Relaxed structures: Ima2 Ba2In2O5(100) on Fm-3m MgO(100)

1 cell of Ba2In2O5(100) on 4 of MgO(100), with [010] along [011]; the film is strained by −0.7% and −3.1% in the plane and +2.4% along its normal. The learned potential PET-MAD placed the film on the substrate, for up to three pairs of terminations. DFT then relaxed up to 6 Å on each side of the interface, with the rest of the substrate held and the rest of the film rigid, and the same atoms of each slab alone.

The interface (12 Ba, 12 In, 36 Mg and 66 O atoms), relaxed in r2SCAN+rVV10:
126
Lattice="5.9181 0 0 0 5.9181 0 0 0 60.48" pbc="T T F"
Mg 2.956 0 7.574
Mg 5.915 0 7.574
O 1.477 1.479 7.558
O 4.436 1.479 7.558
Mg 2.956 2.959 7.574
Mg 5.915 2.959 7.574
O 1.477 4.438 7.558
O 4.436 4.438 7.558
O 2.956 -0.001 9.681
O 5.915 -0.001 9.681
Mg 1.477 1.479 9.663
Mg 4.436 1.479 9.663
O 2.956 2.958 9.681
O 5.915 2.958 9.681
Mg 1.477 4.438 9.663
Mg 4.436 4.438 9.663
Mg 2.957 0 11.757
Mg 5.916 0 11.757
O 1.478 1.479 11.775
O 4.437 1.479 11.775
Mg 2.957 2.959 11.757
Mg 5.916 2.959 11.757
O 1.478 4.438 11.775
O 4.437 4.438 11.775
O 0 0 13.857
O 2.959 0 13.857
Mg 1.48 1.48 13.857
Mg 4.439 1.48 13.857
O 0 2.959 13.857
O 2.959 2.959 13.857
Mg 1.48 4.439 13.857
Mg 4.439 4.439 13.857
Mg 0 0 15.95
Mg 2.959 0 15.95
O 1.48 1.48 15.95
O 4.439 1.48 15.95
Mg 0 2.959 15.95
Mg 2.959 2.959 15.95
O 1.48 4.439 15.95
O 4.439 4.439 15.95
O 0 0 18.042
O 2.959 0 18.042
Mg 1.48 1.48 18.042
Mg 4.439 1.48 18.042
O 0 2.959 18.042
O 2.959 2.959 18.042
Mg 1.48 4.439 18.042
Mg 4.439 4.439 18.042
Mg 2.955 -0.001 20.14
O 1.479 1.48 20.13
O 4.436 1.479 20.144
Mg 0 2.962 20.14
Mg 2.957 2.961 20.143
O 1.48 4.439 20.142
Mg 0.001 5.917 20.147
O 4.435 4.44 20.152
O 0.02 0.013 22.236
Mg 1.488 1.491 22.198
O 0.016 2.948 22.238
O 2.941 2.948 22.248
Mg 4.418 4.433 22.243
O 2.932 0.015 22.261
Mg 4.419 1.487 22.255
Mg 1.495 4.428 22.274
O 4.454 1.458 24.291
Mg 5.867 2.993 24.275
O 4.461 4.463 24.299
Mg 5.874 5.889 24.312
O 1.46 4.444 24.372
Mg 2.995 5.896 24.361
Mg 3.074 3.018 24.628
O 1.381 1.445 24.652
O 3.168 2.78 26.581
In 1.447 1.898 26.801
O 0.565 1.847 28.529
O 3.995 5.309 28.894
Ba 3.871 2.104 29.171
Ba 0.716 5.071 29.261
O 2.232 0.626 31.04
O 2.295 3.569 30.96
In 3.766 5.101 30.988
O 5.276 3.589 31.129
O 5.282 0.653 31.277
In 0.83 2.123 31.271
Ba 3.735 2.11 32.989
Ba 0.884 5.074 32.989
O 1.079 2.246 33.46
O 3.521 5.188 33.46
In 0.483 1.939 35.394
O 4.508 2.842 35.395
In 4.122 4.904 35.395
O 0.103 5.796 35.395
O 1.082 2.243 37.328
O 3.519 5.188 37.329
Ba 3.733 2.112 37.8
Ba 0.885 5.07 37.799
O 5.29 0.636 39.551
O 5.249 3.595 39.555
In 0.831 2.134 39.664
In 3.79 5.095 39.667
O 2.29 0.635 39.775
O 2.331 3.595 39.781
Ba 3.843 2.115 41.531
Ba 0.776 5.069 41.532
O 0.562 2.229 42.002
O 4.038 5.205 42.002
In 1.163 1.945 43.937
O 3.062 2.837 43.937
In 3.442 4.899 43.937
O 1.549 5.801 43.937
O 0.56 2.229 45.871
O 4.041 5.202 45.87
Ba 3.844 2.111 46.341
Ba 0.774 5.071 46.343
O 2.295 0.657 48.058
In 0.836 2.128 48.105
O 2.298 3.602 48.087
O 5.331 0.635 48.311
O 5.286 3.577 48.333
In 3.803 5.088 48.32
Ba 0.946 5.079 50.056
Ba 3.747 2.086 50.234
O 3.543 5.159 50.394
O 1.088 2.114 50.663
In 0.408 2.119 52.532
O 4.463 2.168 52.934

The strained slab of Ima2 Ba2In2O5(100) alone (12 Ba, 12 In and 30 O atoms), relaxed in r2SCAN+rVV10:
54
Lattice="5.9181 0 0 0 5.9181 0 0 0 40.32" pbc="T T F"
O 3.195 2.182 6.643
In 1.456 2.145 7.319
O 0.512 2.122 9.001
O 3.989 5.209 9.417
Ba 3.853 2.089 9.665
Ba 0.659 5.103 9.75
O 2.208 0.648 11.506
O 2.266 3.578 11.46
In 3.734 5.099 11.498
O 5.248 0.681 11.728
O 5.248 3.606 11.683
In 0.805 2.144 11.77
Ba 3.71 2.124 13.485
Ba 0.859 5.088 13.484
O 1.054 2.26 13.955
O 3.497 5.202 13.955
In 0.458 1.953 15.89
O 4.484 2.856 15.89
In 4.097 4.918 15.89
O 0.079 5.81 15.89
O 1.057 2.257 17.823
O 3.494 5.202 17.824
Ba 3.708 2.126 18.296
Ba 0.86 5.084 18.294
O 5.265 0.65 20.046
O 5.224 3.609 20.05
In 0.806 2.148 20.159
In 3.765 5.108 20.162
O 2.266 0.649 20.27
O 2.306 3.609 20.276
Ba 3.818 2.129 22.026
Ba 0.751 5.083 22.027
O 0.537 2.243 22.497
O 4.013 5.219 22.497
In 1.138 1.959 24.432
O 3.038 2.851 24.432
In 3.417 4.912 24.432
O 1.525 5.815 24.432
O 0.535 2.243 26.366
O 4.016 5.216 26.365
Ba 3.819 2.125 26.836
Ba 0.749 5.085 26.838
O 2.271 0.671 28.554
In 0.811 2.142 28.601
O 2.273 3.616 28.583
O 5.306 0.649 28.806
O 5.261 3.591 28.828
In 3.778 5.102 28.815
Ba 0.921 5.093 30.551
Ba 3.723 2.1 30.729
O 3.519 5.173 30.889
O 1.064 2.128 31.158
In 0.383 2.133 33.027
O 4.438 2.182 33.43
